Relaxed structures: I-42m Ag2BaGeS4(001) on Fm-3m CaSe(100)

2 cells of Ag2BaGeS4(001) on 5 of CaSe(100), with [1-10] along [01-3]; the film is strained by −2.8% and −2.8% in the plane and +4.5% along its normal. The learned potential PET-MAD placed the film on the substrate, for up to three pairs of terminations. DFT then relaxed up to 6 Å on each side of the interface, with the rest of the substrate held and the rest of the film rigid, and the same atoms of each slab alone.

The interface (24 Ag, 12 Ba, 35 Ca, 12 Ge, 48 S and 35 Se atoms), relaxed in r2SCAN+rVV10:
166
Lattice="4.1864 8.3727 0 -8.3727 4.1864 0 0 0 57.6" pbc="T T F"
Se -2.093 2.092 6.646
Se -6.279 6.279 6.646
Se -2.093 6.279 6.646
Se 2.094 6.279 6.646
Se -2.093 10.465 6.646
Ca -8.372 4.185 6.758
Ca -4.186 4.185 6.758
Ca 0.001 4.185 6.758
Ca -4.186 8.372 6.758
Ca 0.001 8.372 6.758
Ca -2.093 2.093 9.611
Ca -6.279 6.279 9.611
Ca -2.093 6.279 9.611
Ca 2.094 6.279 9.611
Ca -2.093 10.466 9.611
Se -4.188 4.186 9.653
Se -0.002 4.186 9.653
Se -4.188 8.372 9.653
Se -0.002 8.372 9.653
Se 4.185 8.372 9.653
Ca 0 0 12.591
Se -2.093 2.093 12.591
Ca -4.186 4.186 12.591
Ca 0 4.186 12.591
Se -6.279 6.279 12.591
Se -2.093 6.28 12.591
Se 2.093 6.279 12.591
Ca -4.186 8.373 12.591
Ca 0 8.373 12.591
Se -2.093 10.466 12.591
Se 0 0 15.551
Ca -2.093 2.093 15.551
Se -4.186 4.186 15.551
Se 0 4.186 15.551
Ca -6.279 6.279 15.551
Ca -2.093 6.28 15.551
Ca 2.093 6.279 15.551
Se -4.186 8.373 15.551
Se 0 8.373 15.551
Ca -2.093 10.466 15.551
Ca 0 0 18.511
Se -2.093 2.093 18.511
Ca -4.186 4.186 18.511
Ca 0 4.186 18.511
Se -6.279 6.279 18.511
Se -2.093 6.28 18.511
Se 2.093 6.279 18.511
Ca -4.186 8.373 18.511
Ca 0 8.373 18.511
Se -2.093 10.466 18.511
Ca -6.311 6.277 21.438
Se -4.183 8.374 21.385
Ca -2.055 10.472 21.436
Se -4.179 4.197 21.513
Se -0.023 4.196 21.458
Ca -2.092 6.285 21.472
Ca 2.102 6.279 21.472
Se 0.034 8.369 21.457
Se -4.186 12.554 21.514
Ca -2.088 2.097 21.55
Ca -4.18 8.373 24.197
Se -6.371 6.331 24.338
Se -1.993 10.415 24.334
Ca -0.08 4.285 24.404
Se 2.174 6.209 24.427
Se -2.155 6.359 24.424
Ca 0.096 8.284 24.4
Ca -4.199 4.274 24.512
Ca -4.158 12.483 24.518
Se -2.086 2.104 24.71
Ag -6.849 7.146 26.919
Ag -1.425 9.688 26.921
S -0.389 4.458 27.269
S 0.477 8.172 27.253
S -4.962 5.631 27.521
S -3.296 11.225 27.52
Ge 0.05 6.319 28.433
Ba -2.04 2.123 28.656
Ge -6.223 4.242 28.687
Ba -4.124 8.421 28.887
S 1.722 5.796 29.801
S -1.603 6.857 29.82
S -4.734 3.207 29.973
S -7.708 5.264 29.987
Ag 1.115 3.506 30.615
Ag -0.996 9.156 30.612
Ag -3.27 5.134 30.782
Ag 3.385 7.515 30.784
S -1.259 3.759 31.566
S -4.97 6.836 31.577
S 1.375 8.892 31.57
S -3.285 10.005 31.576
Ge -2.032 2.14 32.852
Ba -6.22 4.233 32.853
Ba 0.059 6.326 32.853
Ge -4.125 8.419 32.852
S -0.427 1.341 34.13
S -3.635 2.942 34.132
S -2.52 7.62 34.13
S -5.728 9.222 34.132
Ag 1.107 3.19 34.943
Ag -3.082 5.283 34.943
Ag 3.197 7.376 34.943
Ag -0.986 9.47 34.943
S -0.744 4.722 35.756
S -5.421 5.838 35.752
S 0.858 7.931 35.752
S -2.837 11.001 35.756
Ba -2.034 2.14 37.033
Ge -6.219 4.233 37.032
Ge 0.061 6.326 37.032
Ba -4.127 8.419 37.033
S -4.613 3.434 38.309
S -7.821 5.035 38.312
S 1.666 5.527 38.309
S -1.541 7.129 38.312
Ag 1.104 3.19 39.123
Ag -3.079 5.283 39.123
Ag 3.2 7.376 39.123
Ag -0.989 9.47 39.123
S -1.235 3.745 39.932
S -4.93 6.815 39.936
S 1.349 8.908 39.936
S -3.328 10.024 39.932
Ge -2.032 2.14 41.211
Ba -6.22 4.233 41.213
Ba 0.059 6.326 41.213
Ge -4.125 8.419 41.211
S -0.427 1.341 42.489
S -3.635 2.942 42.491
S -2.52 7.62 42.489
S -5.728 9.222 42.491
Ag 1.107 3.19 43.303
Ag -3.082 5.283 43.302
Ag 3.197 7.376 43.302
Ag -0.986 9.47 43.303
S -0.744 4.722 44.116
S -5.421 5.838 44.112
S 0.858 7.931 44.112
S -2.837 11.001 44.116
Ba -2.034 2.14 45.393
Ge -6.219 4.233 45.391
Ge 0.061 6.326 45.391
Ba -4.127 8.419 45.393
S -4.594 3.442 46.646
S -7.836 5.033 46.648
S 1.685 5.536 46.646
S -1.556 7.126 46.648
Ag 1.114 3.191 47.498
Ag -0.979 9.47 47.498
Ag -3.076 5.287 47.617
Ag 3.204 7.38 47.617
S -1.218 3.701 48.349
S -3.311 9.98 48.349
S -4.938 6.859 48.374
S 1.341 8.953 48.374
Ba -6.214 4.229 49.402
Ba 0.066 6.322 49.402
Ge -2.023 2.148 49.733
Ge -4.116 8.428 49.733
S -0.373 1.303 50.936
S -3.664 3.006 50.942
Ag -3.066 5.294 50.893
Ag 3.214 7.387 50.893
S -2.466 7.582 50.936
S -5.757 9.286 50.942

The strained slab of I-42m Ag2BaGeS4(001) alone (24 Ag, 12 Ba, 12 Ge and 48 S atoms), relaxed in r2SCAN+rVV10:
96
Lattice="4.1864 8.3727 0 -8.3727 4.1864 0 0 0 38.4" pbc="T T F"
Ag 1.105 3.196 7.438
S -0.758 4.662 7.381
S -5.411 5.911 7.378
S 0.869 8.004 7.378
Ag -0.988 9.476 7.438
S -2.851 10.941 7.381
Ge -6.217 4.237 8.575
Ge 0.062 6.33 8.575
Ba -2.022 2.137 8.906
Ba -4.115 8.416 8.906
S -4.626 3.476 9.949
S 1.653 5.569 9.949
S -7.789 4.999 9.97
S -1.509 7.093 9.97
Ag 1.116 3.196 10.659
Ag -0.977 9.476 10.659
Ag -3.073 5.281 10.839
Ag 3.207 7.374 10.839
S -1.205 3.748 11.662
S -4.936 6.818 11.664
S 1.344 8.911 11.664
S -3.298 10.028 11.662
Ge -2.019 2.142 12.93
Ba -6.207 4.235 12.932
Ba 0.073 6.328 12.932
Ge -4.112 8.422 12.93
S -0.414 1.343 14.208
S -3.621 2.944 14.21
S -2.507 7.623 14.208
S -5.715 9.224 14.21
Ag 1.12 3.192 15.021
Ag -3.069 5.285 15.021
Ag 3.211 7.379 15.021
Ag -0.973 9.472 15.021
S -0.731 4.724 15.834
S -5.408 5.84 15.83
S 0.871 7.933 15.83
S -2.824 11.004 15.834
Ba -2.021 2.142 17.111
Ge -6.205 4.235 17.11
Ge 0.074 6.328 17.11
Ba -4.114 8.421 17.111
S -4.6 3.437 18.387
S -7.808 5.038 18.39
S 1.679 5.53 18.387
S -1.528 7.131 18.39
Ag 1.117 3.192 19.201
Ag -3.066 5.286 19.201
Ag 3.213 7.379 19.201
Ag -0.976 9.472 19.201
S -1.222 3.747 20.01
S -4.917 6.817 20.014
S 1.362 8.91 20.014
S -3.315 10.027 20.01
Ge -2.019 2.142 21.29
Ba -6.207 4.235 21.291
Ba 0.073 6.328 21.291
Ge -4.112 8.422 21.29
S -0.414 1.343 22.567
S -3.621 2.944 22.569
S -2.507 7.623 22.567
S -5.715 9.224 22.569
Ag 1.12 3.192 23.381
Ag -3.069 5.285 23.38
Ag 3.211 7.379 23.38
Ag -0.973 9.472 23.381
S -0.731 4.724 24.194
S -5.408 5.84 24.19
S 0.871 7.933 24.19
S -2.824 11.004 24.194
Ba -2.021 2.142 25.471
Ge -6.205 4.235 25.469
Ge 0.074 6.328 25.469
Ba -4.114 8.421 25.471
S -4.581 3.445 26.724
S -7.823 5.035 26.726
S 1.698 5.538 26.724
S -1.543 7.128 26.726
Ag 1.127 3.193 27.576
Ag -0.966 9.472 27.576
Ag -3.063 5.289 27.695
Ag 3.217 7.383 27.695
S -1.205 3.703 28.427
S -3.298 9.983 28.427
S -4.925 6.862 28.452
S 1.355 8.955 28.452
Ba -6.201 4.231 29.48
Ba 0.079 6.324 29.48
Ge -2.01 2.151 29.811
Ge -4.103 8.43 29.811
S -0.36 1.305 31.014
S -3.651 3.009 31.02
Ag -3.053 5.296 30.971
Ag 3.227 7.39 30.971
S -2.453 7.584 31.014
S -5.744 9.288 31.02
